Relaxed structures from a DFT study of these cases:
- an O vacancy near the interface of amorphous HfO2 on amorphous InGaZn4O7
- an O vacancy with added 2 F near the interface of amorphous HfO2 on amorphous InGaZn4O7

They can include metastable forms and reference structures, such as a clean host or a free molecule. Learned potentials proposed many of the starting structures, and made any amorphous part.

A periodic cell (F2Ga11Hf40In11O156Zn44), relaxed in HSE06:
264
Lattice="11 0 0 0 11 0 0 0 26.5684" pbc="T T T"
O 4.406 8.633 0.099
O 10.952 7.126 0.548
O 2.956 6.494 0.634
In 1.46 2.534 0.845
O 6.79 8.979 0.879
O 9.715 9.508 0.874
Zn 0.151 10.805 1.037
Zn 7.335 7.106 1.086
O 6.162 5.55 1.308
Zn 5.894 1.806 1.415
Zn 2.854 8.393 1.366
O 1.865 9.989 1.447
O 1.305 4.497 1.456
O 5.162 10.99 1.492
In 7.986 10.524 1.55
Zn 4.405 6.018 1.936
O 10.854 1.597 2.012
Zn 3.319 0.083 2.141
Zn 10.159 7.924 2.175
O 7.802 1.442 2.275
Zn 5.545 9.18 2.442
O 2.607 1.874 2.471
O 5.373 3.238 2.589
O 8.875 4.125 2.676
Zn 6.895 4.371 2.696
Ga 9.288 2.366 2.752
O 8.417 7.242 2.771
O 4.247 7.838 2.805
Zn 1.468 5.195 3.204
O 3.445 5.463 3.614
O 7.043 9.963 3.554
Zn 0.968 1.848 3.72
In 3.711 3.223 3.729
O 0.095 6.502 3.66
O 10.255 9.165 3.912
O 3.963 10.577 3.992
In 9.018 5.7 4.113
Zn 5.761 0.218 4.386
O 1.707 3.544 4.411
Zn 8.189 8.653 4.391
O 9.93 1.871 4.488
Ga 3.684 7.134 4.489
O 7.065 4.867 4.62
O 2.192 8.338 4.598
Zn 10.1 10.934 4.708
Ga 0.398 7.942 4.77
O 4.973 2.071 5.036
O 1.241 0.296 5.104
Ga 2.718 10.041 5.164
Zn 6.323 3.359 5.481
O 8.248 7.189 5.653
O 5.04 7.395 5.676
O 9.988 4.942 5.847
Zn 0.984 4.653 5.898
Zn 9.512 3.046 6.085
Zn 6.501 6.135 6.083
O 8.878 10.43 6.118
O 2.247 6.013 6.402
O 5.999 10.861 6.374
O 0.029 7.927 6.558
Ga 1.125 1.319 6.671
O 7.726 2.41 6.747
Zn 5.344 8.993 6.741
Zn 4.617 1.283 6.761
O 0.401 2.965 6.894
O 5.33 4.505 6.891
O 3.338 9.57 6.856
Ga 7.662 0.502 6.964
In 9.433 6.556 7.3
Zn 10.155 9.555 7.347
O 2.796 1.14 7.413
Zn 3.667 5.264 7.486
Zn 1.851 7.521 7.643
O 0.061 0.276 7.756
O 7.62 5.495 7.952
O 6.334 8.323 8.326
In 6.537 3.614 8.404
Ga 2.658 10.429 8.444
O 5.178 1.988 8.505
Zn 0.644 3.926 8.652
O 10.707 5.63 8.709
O 9.385 8.397 8.748
O 7.673 0.24 8.781
O 1.442 9.065 8.807
O 2.6 4.107 8.909
O 3.454 6.872 8.882
Zn 3.271 2.303 9.219
Zn 4.629 8.319 9.421
Ga 0.23 0.909 9.482
Zn 5.749 0.502 9.587
In 6.755 6.375 9.597
O 4.199 10.224 9.557
O 2.032 0.699 9.832
O 10.793 2.618 9.772
In 7.673 9.301 9.777
O 5.305 4.876 10.025
In 10.932 8.958 10.277
O 7.266 3.092 10.353
In 3.26 5.463 10.444
Zn 8.198 1.343 10.537
Ga 10.297 5.963 10.452
O 10.09 10.905 10.493
O 6.071 7.9 10.8
O 8.436 6.031 10.858
O 4 2.037 11.087
O 0.544 7.174 11.061
O 6.852 10.954 11.142
Zn 5.517 3.348 11.346
O 8.882 8.776 11.449
In 3.355 10.932 11.501
Zn 8.516 4.14 11.624
Zn 10.95 2.735 11.697
O 10.513 4.634 11.691
O 1.595 9.823 11.943
O 9.107 2.155 12.123
O 2.281 4.547 12.093
O 3.68 6.749 12.112
Zn 2.117 7.986 12.195
Zn 9.384 10.461 12.263
Zn 2.721 2.667 12.407
O 4.508 9.449 12.418
Zn 8.282 7.272 12.525
Ga 5.168 7.769 12.461
Zn 6.126 10.569 12.909
O 1.025 1.785 12.973
Zn 0.597 5.476 13.087
O 5.115 3.947 13.191
O 4.476 0.73 13.435
O 6.5 6.936 13.399
F 8.218 0.434 13.62
O 8.264 4.247 13.613
Zn 3.477 5.103 13.606
Zn 1.033 10.781 13.707
O 1.431 7.139 13.788
Ga 8.627 2.434 13.898
O 9.523 6.72 13.913
O 10.218 9.891 13.898
Zn 6.495 5.009 14.001
F 6.767 2.19 14.338
O 2.918 2.939 14.386
Zn 10.789 8.091 14.352
O 6.925 9.473 14.352
O 10.987 4.399 14.651
Zn 4.122 10.198 14.732
Hf 4.763 2.287 14.808
O 4.463 8.165 14.821
O 2.229 9.677 14.901
Hf 0.962 2.631 15.016
O 9.743 2.009 15.282
Hf 8.65 10.192 15.33
Hf 9.278 5.302 15.356
O 3.054 5.679 15.426
Hf 2.565 7.659 15.486
Hf 6.414 7.802 15.536
O 1.055 0.765 15.55
O 7.219 5.898 15.636
O 4.777 0.748 16.131
O 5.057 3.832 16.097
O 8.428 8.312 16.104
O 0.638 7.961 16.199
O 8.193 3.857 16.331
O 7.652 0.545 16.443
O 10.199 10.011 16.589
O 1.791 3.273 16.775
Hf 1.288 10.254 16.87
O 5.895 9.118 17.038
O 5.336 6.583 17.06
Hf 8.788 2.135 17.241
Hf 3.341 4.617 17.166
O 9.808 6.06 17.177
O 2.881 8.789 17.239
Hf 6.589 4.76 17.414
Hf 10.047 8.068 17.461
Hf 5.918 0.084 17.682
O 1.927 0.683 18.075
O 10.272 3.535 18.118
Hf 4.465 7.97 18.214
O 10.187 1.051 18.296
O 2.929 6.242 18.291
O 7.265 2.887 18.357
Hf 0.924 2.298 18.525
O 4.871 4.284 18.53
O 0.261 9.424 18.662
O 7.667 5.862 18.793
O 8.715 8.691 18.911
O 7.545 0.321 18.963
O 4.763 9.924 18.964
O 5.124 1.504 19.229
O 2.336 3.81 19.175
Hf 9.551 5.12 19.208
O 0.328 6.899 19.38
Hf 9.393 10.614 19.561
O 5.627 7.447 19.844
Hf 4.197 3.234 20.102
Hf 1.857 5.69 20.078
Hf 7.218 2.004 20.316
Hf 7.66 7.681 20.285
O 8.649 3.661 20.41
Hf 1.068 8.764 20.363
O 0.654 2.006 20.531
O 2.781 7.577 20.599
O 2.409 10.304 20.566
Hf 4.366 10.985 20.561
O 10.959 4.686 20.73
O 9.001 1.139 20.828
O 9.01 6.425 20.933
O 5.905 3.423 21.114
O 10.896 10.348 21.06
O 3.336 1.666 21.187
O 3.561 4.986 21.186
O 8.371 9.526 21.286
O 6.186 0.512 21.412
Hf 10.029 2.743 21.565
Hf 4.696 7.408 21.676
Hf 1.589 0.703 21.843
O 4.725 9.459 21.898
O 6.723 7.99 22.15
O 10.968 8.006 22.075
O 1.413 5.965 22.311
Hf 10.239 5.899 22.457
O 5.739 5.898 22.643
O 7.847 2.532 22.668
Hf 6.617 10.042 22.702
Hf 9.889 9.871 22.843
O 10.848 1.165 22.941
O 1.744 3.282 22.978
Hf 6.554 4.084 22.965
O 1.656 9.739 23.022
Hf 2.965 4.701 23.138
O 10.306 3.952 23.192
O 8.278 5.498 23.42
O 3.562 7.299 23.359
Hf 1.534 7.728 23.473
O 4.629 3.502 23.63
O 8.292 10.892 23.558
O 2.353 1.014 23.789
O 8.839 8.281 23.787
Hf 7.12 7.085 24.087
O 5.734 0.607 24.222
Hf 0.55 2.477 24.485
O 10.962 6.728 24.48
O 6.067 8.899 24.483
Hf 7.762 1.521 24.634
O 10.793 9.669 24.734
Hf 4.06 1.903 24.845
Zn 9.147 4.147 24.885
O 2.463 5.695 24.854
O 7.189 3.591 24.957
Hf 1.847 10.446 25.009
O 9.546 2.113 25.095
O 5.605 6.132 25.248
O 2.15 8.422 25.29
Hf 3.918 7.174 25.452
O 2.404 2.915 25.601
Hf 9.852 8.107 25.64
O 3.675 0.041 25.741
O 10.995 4.115 25.735
O 8.199 6.996 25.9
O 0.816 0.899 26.045
Hf 5.572 10.202 26.03
Zn 5.912 4.412 26.244
O 7.291 0.397 26.296
O 5.117 2.615 26.364
Hf 1.091 5.657 26.387

A periodic cell (F2Ga11Hf40In11O156Zn44), relaxed in HSE06:
264
Lattice="11 0 0 0 11 0 0 0 26.5684" pbc="T T T"
O 4.389 8.593 0.134
O 10.939 7.102 0.551
O 2.934 6.465 0.655
In 1.457 2.509 0.833
O 6.765 8.946 0.91
O 9.701 9.485 0.876
Zn 0.141 10.781 1.039
Zn 7.329 7.08 1.095
O 6.149 5.532 1.31
Zn 5.894 1.766 1.42
Zn 2.845 8.356 1.43
O 1.855 9.959 1.443
O 1.274 4.465 1.453
O 5.148 10.955 1.507
In 7.969 10.489 1.568
O 10.851 1.574 2.008
Zn 4.41 6.027 1.972
Zn 3.305 0.057 2.147
Zn 10.15 7.909 2.173
O 7.812 1.415 2.271
O 2.607 1.857 2.456
Zn 5.513 9.13 2.482
O 5.39 3.207 2.579
Ga 9.288 2.356 2.741
O 8.874 4.115 2.671
Zn 6.895 4.357 2.695
O 8.412 7.229 2.774
O 4.202 7.804 2.879
Zn 1.467 5.177 3.187
O 3.445 5.408 3.598
O 7.014 9.945 3.563
Zn 0.969 1.839 3.707
In 3.719 3.202 3.71
O 0.096 6.497 3.657
O 10.227 9.166 3.911
O 3.936 10.598 4.016
In 9.022 5.692 4.11
Zn 5.743 0.191 4.41
O 1.709 3.524 4.403
Zn 8.175 8.652 4.394
O 9.933 1.884 4.482
O 7.073 4.878 4.615
Ga 3.58 7.035 4.607
O 2.157 8.36 4.577
Zn 10.089 10.948 4.685
Ga 0.376 7.949 4.764
O 4.992 2.073 5.025
O 1.222 0.295 5.097
Ga 2.695 10.035 5.172
Zn 6.335 3.367 5.476
O 8.255 7.193 5.653
O 5.013 7.386 5.707
Zn 1.023 4.681 5.862
O 10.016 4.959 5.851
Zn 9.533 3.057 6.079
Zn 6.497 6.153 6.074
O 8.84 10.453 6.079
O 2.35 6.094 6.195
O 5.958 10.842 6.406
O 0.054 7.952 6.569
Ga 1.131 1.331 6.654
O 7.734 2.431 6.729
Zn 4.622 1.321 6.75
Zn 5.276 8.956 6.829
Ga 7.631 0.524 6.943
O 0.436 2.993 6.885
O 5.334 4.52 6.871
O 3.245 9.5 6.889
In 9.426 6.565 7.299
Zn 10.12 9.588 7.281
O 2.806 1.117 7.384
Zn 3.695 5.354 7.439
Zn 1.977 7.691 7.526
O 0.039 0.304 7.733
O 7.594 5.566 7.982
In 6.543 3.689 8.405
O 6.232 8.335 8.431
O 5.176 2.055 8.476
Ga 2.66 10.47 8.489
Zn 0.624 3.954 8.645
O 10.672 5.646 8.721
O 3.444 6.904 8.743
O 9.298 8.444 8.682
O 7.662 0.282 8.757
O 2.579 4.183 8.879
O 1.438 9.118 8.851
Zn 3.269 2.385 9.193
Ga 0.242 0.948 9.454
Zn 5.721 0.582 9.572
In 6.735 6.485 9.641
O 4.188 10.259 9.626
Zn 4.525 8.302 9.681
O 2.04 0.793 9.814
O 10.751 2.646 9.756
In 7.611 9.37 9.784
O 5.303 4.978 10.051
In 10.805 8.959 10.133
O 7.267 3.147 10.342
In 3.257 5.559 10.396
Zn 8.237 1.396 10.488
Ga 10.274 5.978 10.465
O 10.098 10.949 10.463
O 8.43 6.051 10.878
O 6.179 8.044 10.946
O 4.014 2.16 11.028
O 6.859 0.065 11.093
O 0.448 7.26 11.051
Zn 5.513 3.419 11.332
O 8.876 8.864 11.447
In 3.385 0.048 11.537
O 3.66 7.326 11.535
Zn 8.522 4.164 11.633
Zn 10.939 2.75 11.682
O 10.568 4.662 11.696
O 1.633 9.995 12.018
O 9.1 2.175 12.109
Zn 1.977 8.114 12.086
O 2.461 4.716 12.166
Zn 9.621 10.472 12.269
Zn 2.763 2.707 12.461
Zn 8.234 7.336 12.504
Ga 5.082 7.889 12.605
O 4.689 9.715 12.641
Zn 6.522 10.353 12.787
O 1.016 1.926 13.009
Zn 0.692 5.47 13.07
O 5.118 3.934 13.226
O 3.895 1.008 13.42
O 6.464 6.896 13.364
F 8.323 0.387 13.617
O 8.259 4.219 13.622
O 1.501 7.166 13.71
Zn 1.126 10.851 13.759
Ga 8.597 2.402 13.882
Zn 3.464 4.956 13.858
O 9.466 6.741 13.914
O 10.308 9.873 13.934
Zn 6.508 5.016 13.968
F 6.7 2.054 14.187
Zn 10.809 8.038 14.317
O 7.071 9.36 14.313
O 2.863 3.135 14.494
O 4.489 8.011 14.621
Zn 4.125 10.296 14.569
O 0.006 4.463 14.651
Hf 4.717 2.3 14.771
O 2.303 9.707 14.948
Hf 0.926 2.674 15.046
O 9.741 2.034 15.268
Hf 9.274 5.303 15.344
Hf 2.583 7.689 15.439
Hf 8.726 10.136 15.354
Hf 6.443 7.754 15.518
O 1.072 0.787 15.569
O 3.012 5.717 15.559
O 7.216 5.867 15.633
O 4.846 0.686 16.001
O 5.006 3.804 16.115
O 0.65 7.906 16.149
O 8.451 8.278 16.159
O 8.182 3.834 16.319
O 7.688 0.502 16.419
O 10.254 9.972 16.61
O 1.737 3.279 16.838
Hf 1.329 10.253 16.881
O 5.348 6.563 17.049
O 5.861 9.097 16.957
Hf 8.795 2.118 17.226
Hf 3.311 4.593 17.241
O 9.812 6.018 17.184
O 2.895 8.724 17.227
Hf 6.579 4.719 17.41
Hf 10.111 8.013 17.483
Hf 5.923 0.048 17.639
O 1.955 0.676 18.088
O 10.245 3.495 18.129
Hf 4.475 7.92 18.211
O 10.186 1.012 18.288
O 7.248 2.825 18.329
O 2.978 6.217 18.406
Hf 0.906 2.271 18.547
O 4.876 4.245 18.553
O 0.321 9.383 18.655
O 7.652 5.805 18.783
O 7.529 0.252 18.943
O 8.759 8.639 18.928
O 4.776 9.889 18.93
O 5.114 1.468 19.208
O 2.327 3.784 19.213
Hf 9.533 5.089 19.215
O 0.32 6.861 19.372
Hf 9.387 10.577 19.554
O 5.628 7.428 19.855
Hf 4.193 3.2 20.126
Hf 1.84 5.654 20.136
Hf 7.2 1.956 20.287
Hf 7.662 7.671 20.309
O 8.627 3.616 20.4
Hf 1.064 8.735 20.385
O 0.63 1.974 20.546
Hf 4.36 10.943 20.537
O 2.402 10.275 20.563
O 10.932 4.656 20.745
O 2.74 7.543 20.695
O 8.977 1.098 20.813
O 8.984 6.386 20.947
O 5.907 3.369 21.124
O 10.88 10.312 21.058
O 3.335 1.623 21.183
O 3.564 4.949 21.22
O 8.359 9.493 21.284
O 6.172 0.478 21.401
Hf 9.992 2.705 21.58
Hf 4.694 7.364 21.693
Hf 1.581 0.674 21.848
O 4.712 9.425 21.888
O 10.958 7.957 22.078
O 6.711 7.971 22.172
O 1.399 5.9 22.338
Hf 10.219 5.866 22.481
O 5.762 5.859 22.643
O 7.87 2.501 22.683
Hf 6.587 10.025 22.719
Hf 9.882 9.833 22.849
O 10.835 1.122 22.946
O 1.74 3.223 22.969
Hf 6.557 4.04 22.974
O 1.632 9.698 23.015
O 10.302 3.91 23.202
Hf 2.955 4.644 23.167
O 8.282 5.46 23.446
O 3.574 7.251 23.38
Hf 1.545 7.684 23.461
O 4.631 3.458 23.632
O 8.282 10.854 23.561
O 2.352 0.964 23.788
O 8.84 8.238 23.786
Hf 7.109 7.053 24.097
O 5.731 0.565 24.214
Hf 0.54 2.438 24.485
O 10.965 6.7 24.487
O 6.053 8.864 24.502
Hf 7.759 1.479 24.651
O 10.778 9.65 24.743
Hf 4.059 1.856 24.846
Zn 9.141 4.105 24.899
O 2.461 5.654 24.871
O 7.181 3.549 24.968
Hf 1.837 10.405 25.011
O 9.541 2.071 25.112
O 5.594 6.095 25.253
O 2.146 8.385 25.279
Hf 3.905 7.136 25.48
O 2.402 2.881 25.584
Hf 9.847 8.08 25.643
O 10.993 4.079 25.734
O 3.669 10.998 25.742
O 8.188 6.981 25.908
O 0.816 0.868 26.044
Hf 5.556 10.155 26.058
O 7.276 0.355 26.305
Zn 5.897 4.376 26.257
O 5.111 2.571 26.364
Hf 1.078 5.633 26.392
